Relaxed structures from a DFT study of the reaction Ge (adatom) + Si (top layer) → Ge (top layer) + Si (adatom) (an adatom's exchange into the top layer) on clean Si0.75Ge0.25(001)-2×1, strained to the lattice of Si (−1.0%)

They can include metastable forms and reference structures, such as a clean host or a free molecule. Learned potentials proposed many of the starting structures, and made any amorphous part.

A slab (Ge28H32Si85), relaxed in r2SCAN+rVV10 with the first 64 atoms held:
145
Lattice="15.3748 0 0 0 15.3748 0 0 0 22.5" pbc="T T F"
H 1.922 0.796 6.033
H 5.766 0.796 6.033
H 9.609 0.796 6.033
H 13.453 0.758 6
H 1.922 3.047 6.033
H 5.766 3.047 6.033
H 9.609 3.047 6.033
H 13.453 3.085 6
H 1.922 4.64 6.033
H 5.766 4.64 6.033
H 9.609 4.602 6
H 13.453 4.602 6
H 1.922 6.891 6.033
H 5.766 6.891 6.033
H 9.609 6.929 6
H 13.453 6.929 6
H 1.922 8.446 6
H 5.766 8.483 6.033
H 9.609 8.483 6.033
H 13.453 8.483 6.033
H 5.766 10.735 6.033
H 9.609 10.735 6.033
H 13.453 10.735 6.033
H 1.922 10.773 6
H 1.922 12.327 6.033
H 5.766 12.327 6.033
H 9.609 12.327 6.033
H 13.453 12.327 6.033
H 1.922 14.579 6.033
H 5.766 14.579 6.033
H 9.609 14.579 6.033
H 13.453 14.579 6.033
Si 1.922 1.922 7.009
Si 5.766 1.922 7.009
Si 9.609 1.922 7.009
Ge 13.453 1.922 7.009
Si 1.922 5.766 7.009
Si 5.766 5.766 7.009
Ge 9.609 5.766 7.009
Ge 13.453 5.766 7.009
Ge 1.922 9.609 7.009
Si 5.766 9.609 7.009
Si 9.609 9.609 7.009
Si 13.453 9.609 7.009
Si 1.922 13.453 7.009
Si 5.766 13.453 7.009
Si 9.609 13.453 7.009
Si 13.453 13.453 7.009
Si 0 1.922 8.391
Ge 3.844 1.922 8.391
Si 7.687 1.922 8.391
Si 11.531 1.922 8.391
Ge 0 5.766 8.391
Si 3.844 5.766 8.391
Si 7.687 5.766 8.391
Si 11.531 5.766 8.391
Si 0 9.609 8.391
Si 3.844 9.609 8.391
Si 7.687 9.609 8.391
Si 11.531 9.609 8.391
Ge 0 13.453 8.391
Ge 3.844 13.453 8.391
Si 7.687 13.453 8.391
Si 11.531 13.453 8.391
Si 7.634 3.848 9.741
Si 11.58 3.837 9.744
Si 7.705 11.536 9.745
Si 11.569 11.536 9.745
Si 7.642 0 9.759
Ge 11.554 0.001 9.787
Si 15.345 0.014 9.759
Si 15.368 3.827 9.761
Si 3.874 3.872 9.76
Si 3.858 7.692 9.756
Ge 7.64 7.679 9.813
Ge 11.521 7.687 9.792
Si 15.346 7.712 9.773
Si -0.001 11.507 9.767
Si 3.876 11.505 9.752
Ge 3.859 15.37 9.843
Si 1.937 3.842 11.045
Si 1.909 7.696 11.046
Si 1.948 11.516 11.041
Si 9.564 0.007 11.078
Ge 9.602 3.864 11.073
Si 9.643 11.543 11.057
Si 1.862 15.369 11.101
Si 13.479 3.842 11.169
Si 5.755 3.873 11.18
Si 5.704 7.677 11.237
Si 9.592 7.668 11.165
Ge 5.794 11.533 11.205
Ge 13.473 11.535 11.246
Si 5.79 15.36 11.247
Si 13.489 15.354 11.207
Ge 13.456 7.703 11.279
Si 1.89 1.932 12.393
Si 9.523 1.9 12.437
Si 1.901 5.767 12.372
Si 1.926 9.612 12.393
Si 9.643 9.637 12.42
Si 1.932 13.423 12.394
Si 9.679 13.476 12.4
Si 13.481 1.923 12.51
Si 9.606 5.754 12.514
Ge 5.689 1.948 12.62
Si 5.749 13.458 12.641
Ge 13.438 5.703 12.718
Ge 5.748 5.761 12.687
Ge 5.766 9.587 12.702
Si 13.452 9.627 12.722
Si 13.505 13.487 12.664
Si 11.482 1.938 13.7
Si 3.675 2.082 13.925
Si 3.683 5.649 13.932
Si 0.13 5.876 13.941
Si 0.11 9.517 13.934
Si 3.752 13.318 13.915
Si 7.775 13.447 13.868
Si 0.121 13.546 13.937
Ge 0.027 1.829 13.964
Ge 7.67 2.141 14.033
Si 7.834 9.533 13.966
Si 3.709 9.705 13.962
Si 11.435 9.71 13.966
Ge 11.491 13.447 14.009
Si 11.421 5.607 14.071
Ge 7.801 5.734 14.06
Si 8.603 0.092 14.633
Si 0.999 3.861 14.706
Si 2.821 7.68 14.673
Si 10.548 7.678 14.73
Si 0.991 11.532 14.694
Si 8.793 11.519 14.685
Ge 2.86 15.372 14.719
Si 10.895 0.13 15.176
Si 10.628 3.665 15.205
Si 3.219 3.859 15.427
Si 0.605 7.699 15.395
Si 8.344 7.716 15.36
Si 10.986 11.532 15.447
Si 0.565 15.339 15.444
Ge 3.278 11.532 15.543
Ge 8.199 3.891 15.698
Ge 12.167 2.012 16.114

A slab (Ge28H32Si85), relaxed in r2SCAN+rVV10 with the first 64 atoms held:
145
Lattice="15.3748 0 0 0 15.3748 0 0 0 22.5" pbc="T T F"
H 1.922 0.796 6.033
H 5.766 0.796 6.033
H 9.609 0.796 6.033
H 13.453 0.758 6
H 1.922 3.047 6.033
H 5.766 3.047 6.033
H 9.609 3.047 6.033
H 13.453 3.085 6
H 1.922 4.64 6.033
H 5.766 4.64 6.033
H 9.609 4.602 6
H 13.453 4.602 6
H 1.922 6.891 6.033
H 5.766 6.891 6.033
H 9.609 6.929 6
H 13.453 6.929 6
H 1.922 8.446 6
H 5.766 8.483 6.033
H 9.609 8.483 6.033
H 13.453 8.483 6.033
H 5.766 10.735 6.033
H 9.609 10.735 6.033
H 13.453 10.735 6.033
H 1.922 10.773 6
H 1.922 12.327 6.033
H 5.766 12.327 6.033
H 9.609 12.327 6.033
H 13.453 12.327 6.033
H 1.922 14.579 6.033
H 5.766 14.579 6.033
H 9.609 14.579 6.033
H 13.453 14.579 6.033
Si 1.922 1.922 7.009
Si 5.766 1.922 7.009
Si 9.609 1.922 7.009
Ge 13.453 1.922 7.009
Si 1.922 5.766 7.009
Si 5.766 5.766 7.009
Ge 9.609 5.766 7.009
Ge 13.453 5.766 7.009
Ge 1.922 9.609 7.009
Si 5.766 9.609 7.009
Si 9.609 9.609 7.009
Si 13.453 9.609 7.009
Si 1.922 13.453 7.009
Si 5.766 13.453 7.009
Si 9.609 13.453 7.009
Si 13.453 13.453 7.009
Si 0 1.922 8.391
Ge 3.844 1.922 8.391
Si 7.687 1.922 8.391
Si 11.531 1.922 8.391
Ge 0 5.766 8.391
Si 3.844 5.766 8.391
Si 7.687 5.766 8.391
Si 11.531 5.766 8.391
Si 0 9.609 8.391
Si 3.844 9.609 8.391
Si 7.687 9.609 8.391
Si 11.531 9.609 8.391
Ge 0 13.453 8.391
Ge 3.844 13.453 8.391
Si 7.687 13.453 8.391
Si 11.531 13.453 8.391
Si 11.562 3.849 9.745
Si 7.615 3.854 9.75
Si 0.044 7.704 9.744
Si 3.893 7.689 9.744
Si 7.646 11.53 9.741
Si 11.527 11.529 9.738
Si 7.686 -0.001 9.776
Ge 11.578 -0.001 9.805
Si 15.345 0.02 9.787
Si 15.321 3.817 9.777
Si 3.843 3.866 9.768
Ge 7.667 7.68 9.794
Ge 11.571 7.687 9.78
Si 3.834 11.512 9.759
Si 15.356 11.514 9.752
Ge 3.905 15.372 9.841
Si 1.967 7.696 11.047
Si 9.581 11.552 11.03
Si 1.905 0.005 11.079
Si 1.891 3.835 11.052
Ge 9.587 3.858 11.078
Si 9.63 7.7 11.123
Si 1.899 11.534 11.054
Si 9.609 15.361 11.123
Si 5.726 3.846 11.191
Si 13.422 3.798 11.21
Si 5.745 7.691 11.214
Ge 13.55 7.679 11.213
Ge 5.732 11.566 11.219
Ge 13.445 11.556 11.197
Si 5.837 15.356 11.26
Si 13.491 15.356 11.277
Si 1.91 1.922 12.396
Si 9.599 1.917 12.449
Si 1.915 5.764 12.37
Si 1.904 9.614 12.39
Si 9.541 9.649 12.385
Si 9.614 13.419 12.427
Si 1.915 13.458 12.397
Si 9.651 5.808 12.482
Si 13.411 1.908 12.643
Ge 5.717 5.763 12.647
Si 13.519 9.613 12.589
Ge 5.735 1.937 12.658
Ge 13.495 5.716 12.682
Ge 5.727 9.592 12.674
Si 13.459 13.447 12.696
Si 5.784 13.479 12.69
Si 11.478 9.583 13.701
Si 3.696 1.826 13.943
Si 11.433 1.808 13.949
Si 3.687 5.876 13.941
Si 3.687 9.47 13.942
Si 0.088 9.723 13.935
Si 7.757 9.812 13.942
Si 0.097 13.319 13.933
Si 7.8 13.324 13.938
Si 3.743 13.596 13.91
Ge 0.053 2.012 13.962
Ge 7.769 2.041 14.04
Si 0.157 5.64 13.954
Ge 7.763 5.679 14.023
Si 11.488 5.842 14.01
Ge 11.421 13.395 14.027
Si 8.574 7.785 14.648
Si 2.824 3.849 14.675
Si 0.979 7.696 14.667
Ge 2.851 11.545 14.736
Si 0.975 15.331 14.701
Si 8.685 15.341 14.681
Si 10.588 3.823 14.765
Si 10.594 11.371 15.147
Si 10.851 7.815 15.196
Si 3.191 7.68 15.41
Si 0.545 11.522 15.431
Si 10.894 15.357 15.388
Ge 3.263 0.003 15.534
Si 0.625 3.859 15.458
Si 8.218 11.546 15.476
Ge 8.317 3.86 15.682
Ge 12.112 9.751 16.126

A slab (Ge28H32Si85), relaxed in r2SCAN+rVV10 with the first 64 atoms held:
145
Lattice="15.3748 0 0 0 15.3748 0 0 0 22.5" pbc="T T F"
H 1.922 0.796 6.033
H 5.766 0.796 6.033
H 9.609 0.796 6.033
H 13.453 0.758 6
H 1.922 3.047 6.033
H 5.766 3.047 6.033
H 9.609 3.047 6.033
H 13.453 3.085 6
H 1.922 4.64 6.033
H 5.766 4.64 6.033
H 9.609 4.602 6
H 13.453 4.602 6
H 1.922 6.891 6.033
H 5.766 6.891 6.033
H 9.609 6.929 6
H 13.453 6.929 6
H 1.922 8.446 6
H 5.766 8.483 6.033
H 9.609 8.483 6.033
H 13.453 8.483 6.033
H 5.766 10.735 6.033
H 9.609 10.735 6.033
H 13.453 10.735 6.033
H 1.922 10.773 6
H 1.922 12.327 6.033
H 5.766 12.327 6.033
H 9.609 12.327 6.033
H 13.453 12.327 6.033
H 1.922 14.579 6.033
H 5.766 14.579 6.033
H 9.609 14.579 6.033
H 13.453 14.579 6.033
Si 1.922 1.922 7.009
Si 5.766 1.922 7.009
Si 9.609 1.922 7.009
Ge 13.453 1.922 7.009
Si 1.922 5.766 7.009
Si 5.766 5.766 7.009
Ge 9.609 5.766 7.009
Ge 13.453 5.766 7.009
Ge 1.922 9.609 7.009
Si 5.766 9.609 7.009
Si 9.609 9.609 7.009
Si 13.453 9.609 7.009
Si 1.922 13.453 7.009
Si 5.766 13.453 7.009
Si 9.609 13.453 7.009
Si 13.453 13.453 7.009
Si 0 1.922 8.391
Ge 3.844 1.922 8.391
Si 7.687 1.922 8.391
Si 11.531 1.922 8.391
Ge 0 5.766 8.391
Si 3.844 5.766 8.391
Si 7.687 5.766 8.391
Si 11.531 5.766 8.391
Si 0 9.609 8.391
Si 3.844 9.609 8.391
Si 7.687 9.609 8.391
Si 11.531 9.609 8.391
Ge 0 13.453 8.391
Ge 3.844 13.453 8.391
Si 7.687 13.453 8.391
Si 11.531 13.453 8.391
Si 7.608 3.845 9.748
Si 3.821 11.499 9.744
Si 7.66 11.529 9.736
Si 11.534 11.528 9.739
Ge 3.894 0.006 9.826
Si 7.68 0.001 9.761
Ge 11.589 0 9.796
Si 15.364 0.028 9.768
Si 11.551 3.842 9.75
Si 15.324 3.817 9.775
Si 3.854 3.862 9.782
Si 0.024 7.713 9.761
Si 3.897 7.69 9.751
Ge 7.675 7.69 9.804
Ge 11.565 7.693 9.798
Si 15.348 11.503 9.76
Si 1.963 7.691 11.044
Si 9.594 11.549 11.035
Si 1.909 0.012 11.078
Si 9.607 0.031 11.089
Si 1.892 3.834 11.055
Ge 9.567 3.836 11.078
Si 1.9 11.528 11.055
Si 5.821 0.007 11.224
Si 13.521 0.019 11.239
Si 5.741 3.822 11.219
Si 13.426 3.811 11.202
Si 5.754 7.677 11.228
Si 9.628 7.71 11.16
Ge 5.727 11.52 11.177
Ge 13.437 11.527 11.221
Ge 13.532 7.703 11.262
Si 1.915 1.922 12.407
Si 1.91 5.764 12.374
Si 1.92 9.608 12.391
Si 9.601 9.686 12.447
Si 1.937 13.46 12.384
Si 9.662 13.462 12.366
Si 9.572 1.904 12.476
Si 9.614 5.776 12.461
Si 13.412 1.928 12.632
Si 5.721 13.46 12.558
Si 13.548 13.479 12.615
Ge 5.774 1.907 12.709
Ge 13.47 5.714 12.696
Ge 5.733 5.751 12.666
Ge 5.748 9.583 12.694
Si 13.486 9.622 12.703
Si 7.746 13.416 13.708
Si 3.707 1.812 13.947
Si 11.432 1.828 13.926
Si 3.69 5.861 13.937
Si 11.472 9.491 13.946
Si 0.135 13.342 13.918
Si 3.766 13.59 13.895
Ge 11.537 13.618 13.91
Ge 0.047 2.027 13.966
Si 0.147 5.651 13.958
Si 11.428 5.836 13.972
Si 3.7 9.449 13.953
Si 0.125 9.732 13.951
Si 7.781 9.702 14
Ge 7.815 1.868 14.121
Ge 7.774 5.624 14.052
Si 10.711 11.551 14.649
Si 2.831 3.834 14.678
Si 10.565 3.819 14.739
Si 0.998 7.693 14.681
Si 8.704 7.685 14.735
Ge 2.887 11.538 14.727
Si 0.994 15.358 14.7
Si 8.632 15.19 15.143
Si 8.423 11.65 15.193
Si 11.004 0.028 15.447
Si 3.21 7.658 15.42
Si 10.936 7.685 15.389
Si 0.587 11.549 15.428
Si 0.631 3.869 15.456
Ge 3.291 15.361 15.535
Ge 8.322 3.787 15.689
Ge 7.164 13.543 16.15

A slab (Ge28H32Si85), relaxed in r2SCAN+rVV10 with the first 64 atoms held:
145
Lattice="15.3748 0 0 0 15.3748 0 0 0 22.5" pbc="T T F"
H 1.922 0.796 6.033
H 5.766 0.796 6.033
H 9.609 0.796 6.033
H 13.453 0.758 6
H 1.922 3.047 6.033
H 5.766 3.047 6.033
H 9.609 3.047 6.033
H 13.453 3.085 6
H 1.922 4.64 6.033
H 5.766 4.64 6.033
H 9.609 4.602 6
H 13.453 4.602 6
H 1.922 6.891 6.033
H 5.766 6.891 6.033
H 9.609 6.929 6
H 13.453 6.929 6
H 1.922 8.446 6
H 5.766 8.483 6.033
H 9.609 8.483 6.033
H 13.453 8.483 6.033
H 5.766 10.735 6.033
H 9.609 10.735 6.033
H 13.453 10.735 6.033
H 1.922 10.773 6
H 1.922 12.327 6.033
H 5.766 12.327 6.033
H 9.609 12.327 6.033
H 13.453 12.327 6.033
H 1.922 14.579 6.033
H 5.766 14.579 6.033
H 9.609 14.579 6.033
H 13.453 14.579 6.033
Si 1.922 1.922 7.009
Si 5.766 1.922 7.009
Si 9.609 1.922 7.009
Ge 13.453 1.922 7.009
Si 1.922 5.766 7.009
Si 5.766 5.766 7.009
Ge 9.609 5.766 7.009
Ge 13.453 5.766 7.009
Ge 1.922 9.609 7.009
Si 5.766 9.609 7.009
Si 9.609 9.609 7.009
Si 13.453 9.609 7.009
Si 1.922 13.453 7.009
Si 5.766 13.453 7.009
Si 9.609 13.453 7.009
Si 13.453 13.453 7.009
Si 0 1.922 8.391
Ge 3.844 1.922 8.391
Si 7.687 1.922 8.391
Si 11.531 1.922 8.391
Ge 0 5.766 8.391
Si 3.844 5.766 8.391
Si 7.687 5.766 8.391
Si 11.531 5.766 8.391
Si 0 9.609 8.391
Si 3.844 9.609 8.391
Si 7.687 9.609 8.391
Si 11.531 9.609 8.391
Ge 0 13.453 8.391
Ge 3.844 13.453 8.391
Si 7.687 13.453 8.391
Si 11.531 13.453 8.391
Si 11.561 3.837 9.746
Si 7.644 11.526 9.737
Si 11.53 11.53 9.736
Si 0 0.035 9.755
Ge 3.901 -0.001 9.835
Si 7.662 0.006 9.753
Ge 11.578 -0.001 9.789
Si 7.616 3.84 9.751
Si 15.322 3.817 9.777
Si 3.844 3.868 9.77
Si 0.011 7.72 9.778
Si 3.897 7.69 9.751
Ge 7.69 7.685 9.814
Ge 11.571 7.688 9.797
Si 3.834 11.506 9.759
Si 15.356 11.498 9.752
Si 1.963 7.7 11.047
Si 9.581 11.483 11.02
Si 1.907 0.009 11.081
Si 1.892 3.843 11.053
Ge 9.587 3.824 11.081
Si 1.899 11.528 11.055
Si 9.586 15.36 11.069
Si 13.525 0.04 11.202
Si 13.423 3.824 11.211
Si 5.729 3.854 11.193
Si 5.756 7.69 11.225
Si 9.651 7.692 11.172
Ge 5.733 11.537 11.219
Ge 13.447 11.503 11.199
Ge 13.513 7.742 11.294
Si 5.828 15.354 11.251
Si 9.48 13.409 12.319
Si 1.913 1.928 12.395
Si 1.915 5.772 12.375
Si 1.919 9.615 12.401
Si 1.898 13.457 12.389
Si 9.618 1.856 12.461
Si 9.631 5.747 12.476
Si 9.655 9.642 12.465
Si 13.558 13.488 12.523
Ge 5.719 1.935 12.647
Si 13.433 1.924 12.629
Ge 13.474 5.732 12.7
Ge 5.741 5.764 12.665
Ge 5.781 9.579 12.708
Si 5.737 13.465 12.658
Si 13.427 9.662 12.767
Ge 11.463 13.469 13.626
Si 3.691 1.825 13.947
Si 3.698 5.876 13.939
Si 0.107 9.743 13.949
Si 0.079 13.338 13.927
Si 7.734 13.26 13.907
Si 3.719 13.589 13.898
Si 11.469 1.847 13.957
Ge 0.059 2.033 13.962
Ge 7.75 2.037 14.034
Si 0.152 5.662 13.956
Ge 7.789 5.678 14.044
Si 11.455 5.889 14.006
Si 3.715 9.465 13.952
Si 11.407 9.684 14.049
Si 7.835 9.753 13.974
Si 8.559 15.295 14.616
Si 2.827 3.855 14.676
Si 0.992 7.711 14.681
Si 8.717 7.745 14.717
Ge 2.854 11.535 14.738
Si 0.963 15.346 14.693
Si 10.59 3.874 14.766
Si 10.617 11.672 15.16
Si 10.832 15.269 15.185
Si 3.205 7.675 15.412
Si 10.933 7.755 15.381
Si 0.548 11.55 15.435
Si 0.629 3.878 15.458
Si 8.232 11.557 15.477
Ge 3.252 15.369 15.53
Ge 8.32 3.843 15.686
Ge 12.122 13.34 16.118

A slab (Ge28H32Si85), relaxed in r2SCAN+rVV10 with the first 64 atoms held:
145
Lattice="15.3748 0 0 0 15.3748 0 0 0 22.5" pbc="T T F"
H 1.922 0.796 6.033
H 5.766 0.796 6.033
H 9.609 0.796 6.033
H 13.453 0.758 6
H 1.922 3.047 6.033
H 5.766 3.047 6.033
H 9.609 3.047 6.033
H 13.453 3.085 6
H 1.922 4.64 6.033
H 5.766 4.64 6.033
H 9.609 4.602 6
H 13.453 4.602 6
H 1.922 6.891 6.033
H 5.766 6.891 6.033
H 9.609 6.929 6
H 13.453 6.929 6
H 1.922 8.446 6
H 5.766 8.483 6.033
H 9.609 8.483 6.033
H 13.453 8.483 6.033
H 5.766 10.735 6.033
H 9.609 10.735 6.033
H 13.453 10.735 6.033
H 1.922 10.773 6
H 1.922 12.327 6.033
H 5.766 12.327 6.033
H 9.609 12.327 6.033
H 13.453 12.327 6.033
H 1.922 14.579 6.033
H 5.766 14.579 6.033
H 9.609 14.579 6.033
H 13.453 14.579 6.033
Si 1.922 1.922 7.009
Si 5.766 1.922 7.009
Si 9.609 1.922 7.009
Ge 13.453 1.922 7.009
Si 1.922 5.766 7.009
Si 5.766 5.766 7.009
Ge 9.609 5.766 7.009
Ge 13.453 5.766 7.009
Ge 1.922 9.609 7.009
Si 5.766 9.609 7.009
Si 9.609 9.609 7.009
Si 13.453 9.609 7.009
Si 1.922 13.453 7.009
Si 5.766 13.453 7.009
Si 9.609 13.453 7.009
Si 13.453 13.453 7.009
Si 0 1.922 8.391
Ge 3.844 1.922 8.391
Si 7.687 1.922 8.391
Si 11.531 1.922 8.391
Ge 0 5.766 8.391
Si 3.844 5.766 8.391
Si 7.687 5.766 8.391
Si 11.531 5.766 8.391
Si 0 9.609 8.391
Si 3.844 9.609 8.391
Si 7.687 9.609 8.391
Si 11.531 9.609 8.391
Ge 0 13.453 8.391
Ge 3.844 13.453 8.391
Si 7.687 13.453 8.391
Si 11.531 13.453 8.391
Si 7.607 3.85 9.746
Si 3.886 7.681 9.733
Si 3.823 11.518 9.745
Si 7.66 11.53 9.735
Si 11.535 11.532 9.738
Si 15.357 0.027 9.771
Si 11.549 3.846 9.751
Si 15.323 3.816 9.775
Si 3.853 3.873 9.783
Si 0.032 7.711 9.758
Ge 7.684 7.685 9.8
Ge 11.585 7.686 9.787
Si 15.349 11.508 9.76
Ge 3.906 15.372 9.842
Si 7.673 15.37 9.767
Ge 11.572 15.369 9.807
Si 1.969 7.693 11.044
Si 9.594 11.505 11.032
Si 1.905 0.014 11.078
Si 1.89 3.842 11.054
Ge 9.563 3.855 11.079
Si 9.652 7.656 11.138
Si 1.901 11.531 11.055
Si 9.587 15.352 11.113
Si 13.509 0.014 11.248
Si 13.425 3.81 11.203
Si 5.742 3.876 11.218
Si 5.737 7.655 11.185
Ge 13.438 11.53 11.221
Ge 5.729 11.588 11.178
Ge 13.546 7.696 11.255
Si 5.839 15.366 11.265
Si 1.907 1.927 12.399
Si 9.582 1.898 12.437
Si 1.919 5.769 12.381
Si 1.942 9.611 12.39
Si 9.704 9.614 12.4
Si 9.563 13.387 12.408
Si 1.917 13.463 12.385
Si 9.602 5.77 12.505
Si 13.407 1.923 12.638
Ge 5.709 9.593 12.563
Si 13.519 13.479 12.634
Ge 5.731 1.948 12.66
Ge 13.476 5.71 12.691
Ge 5.78 5.791 12.713
Si 13.514 9.62 12.683
Si 5.76 13.474 12.681
Si 7.775 9.62 13.728
Si 3.692 1.837 13.942
Si 11.411 1.849 13.92
Si 3.708 5.884 13.939
Si 11.524 9.433 13.933
Si 3.74 9.464 13.942
Si 0.143 9.723 13.936
Si 0.118 13.333 13.932
Si 3.733 13.605 13.905
Ge 11.485 13.559 13.926
Ge 0.045 2.029 13.967
Ge 7.757 2.083 14.049
Si 0.151 5.652 13.958
Si 11.452 5.862 13.983
Si 7.756 13.353 13.97
Ge 7.832 5.835 14.13
Si 10.708 11.459 14.648
Si 8.671 0.01 14.7
Si 2.83 3.865 14.678
Si 10.571 3.868 14.739
Si 1.016 7.691 14.678
Ge 2.889 11.536 14.726
Si 0.98 15.354 14.699
Si 8.664 7.877 15.174
Si 8.422 11.418 15.186
Si 10.898 0.033 15.386
Si 3.233 7.68 15.415
Si 0.589 11.529 15.426
Ge 3.268 0.013 15.535
Si 0.631 3.873 15.458
Si 11.041 7.692 15.453
Ge 8.328 3.899 15.69
Ge 7.182 9.524 16.164

A slab (Ge28H32Si85), relaxed in r2SCAN+rVV10 with the first 64 atoms held:
145
Lattice="15.3748 0 0 0 15.3748 0 0 0 22.5" pbc="T T F"
H 1.922 0.796 6.033
H 5.766 0.796 6.033
H 9.609 0.796 6.033
H 13.453 0.758 6
H 1.922 3.047 6.033
H 5.766 3.047 6.033
H 9.609 3.047 6.033
H 13.453 3.085 6
H 1.922 4.64 6.033
H 5.766 4.64 6.033
H 9.609 4.602 6
H 13.453 4.602 6
H 1.922 6.891 6.033
H 5.766 6.891 6.033
H 9.609 6.929 6
H 13.453 6.929 6
H 1.922 8.446 6
H 5.766 8.483 6.033
H 9.609 8.483 6.033
H 13.453 8.483 6.033
H 5.766 10.735 6.033
H 9.609 10.735 6.033
H 13.453 10.735 6.033
H 1.922 10.773 6
H 1.922 12.327 6.033
H 5.766 12.327 6.033
H 9.609 12.327 6.033
H 13.453 12.327 6.033
H 1.922 14.579 6.033
H 5.766 14.579 6.033
H 9.609 14.579 6.033
H 13.453 14.579 6.033
Si 1.922 1.922 7.009
Si 5.766 1.922 7.009
Si 9.609 1.922 7.009
Ge 13.453 1.922 7.009
Si 1.922 5.766 7.009
Si 5.766 5.766 7.009
Ge 9.609 5.766 7.009
Ge 13.453 5.766 7.009
Ge 1.922 9.609 7.009
Si 5.766 9.609 7.009
Si 9.609 9.609 7.009
Si 13.453 9.609 7.009
Si 1.922 13.453 7.009
Si 5.766 13.453 7.009
Si 9.609 13.453 7.009
Si 13.453 13.453 7.009
Si 0 1.922 8.391
Ge 3.844 1.922 8.391
Si 7.687 1.922 8.391
Si 11.531 1.922 8.391
Ge 0 5.766 8.391
Si 3.844 5.766 8.391
Si 7.687 5.766 8.391
Si 11.531 5.766 8.391
Si 0 9.609 8.391
Si 3.844 9.609 8.391
Si 7.687 9.609 8.391
Si 11.531 9.609 8.391
Ge 0 13.453 8.391
Ge 3.844 13.453 8.391
Si 7.687 13.453 8.391
Si 11.531 13.453 8.391
Si 7.601 3.845 9.739
Si 11.556 3.843 9.737
Si 0.039 7.723 9.747
Si 3.89 7.694 9.744
Si 11.531 11.523 9.748
Si 7.688 0.005 9.776
Ge 11.581 0.002 9.804
Si 15.348 0.03 9.786
Si 15.334 3.807 9.761
Si 3.837 3.864 9.766
Ge 7.661 7.691 9.789
Ge 11.571 7.688 9.779
Si 3.842 11.51 9.762
Si 7.665 11.522 9.754
Si 15.345 11.506 9.768
Ge 3.909 15.371 9.841
Si 1.964 7.695 11.048
Si 1.908 0.011 11.079
Si 9.611 0.017 11.119
Si 1.888 3.835 11.053
Ge 9.57 3.805 11.053
Si 9.624 7.68 11.11
Si 1.904 11.535 11.054
Si 9.598 11.503 11.064
Si 5.716 3.837 11.183
Si 13.44 3.775 11.169
Si 5.742 7.696 11.214
Ge 13.543 7.742 11.221
Ge 13.429 11.538 11.237
Ge 5.746 11.562 11.228
Si 13.494 0.028 11.275
Si 5.841 15.358 11.262
Si 1.909 1.925 12.402
Si 1.891 5.765 12.373
Si 9.538 5.755 12.397
Si 1.928 9.616 12.389
Si 9.597 13.429 12.382
Si 1.925 13.462 12.392
Si 9.634 1.918 12.498
Si 9.65 9.58 12.454
Ge 13.532 5.72 12.56
Ge 5.683 5.763 12.622
Ge 5.741 1.933 12.662
Si 13.38 1.941 12.681
Ge 5.759 9.592 12.696
Si 13.488 9.628 12.713
Si 5.791 13.476 12.695
Si 13.501 13.483 12.655
Si 11.459 5.757 13.706
Si 3.698 1.829 13.942
Si 3.67 5.868 13.928
Si 0.13 9.735 13.944
Si 0.116 13.34 13.931
Si 7.821 13.35 13.936
Si 3.749 13.599 13.911
Ge 11.466 13.574 13.947
Ge 0.043 2.033 13.962
Si 11.41 1.974 14.035
Ge 7.768 2.065 14.045
Ge 7.717 5.633 13.975
Si 0.117 5.65 13.951
Si 3.705 9.461 13.957
Si 11.497 9.508 14
Si 7.809 9.753 13.98
Si 8.694 0.004 14.683
Si 2.811 3.846 14.674
Si 0.977 7.688 14.671
Si 8.571 7.693 14.658
Ge 2.872 11.544 14.738
Si 10.552 11.523 14.728
Si 0.979 15.36 14.701
Si 10.713 3.978 15.156
Si 10.86 7.552 15.199
Si 10.9 0.063 15.396
Si 3.19 7.661 15.411
Si 0.573 11.543 15.434
Si 8.322 11.559 15.425
Ge 3.266 0.009 15.534
Si 0.605 3.876 15.456
Ge 8.283 3.892 15.679
Ge 12.198 5.673 16.117
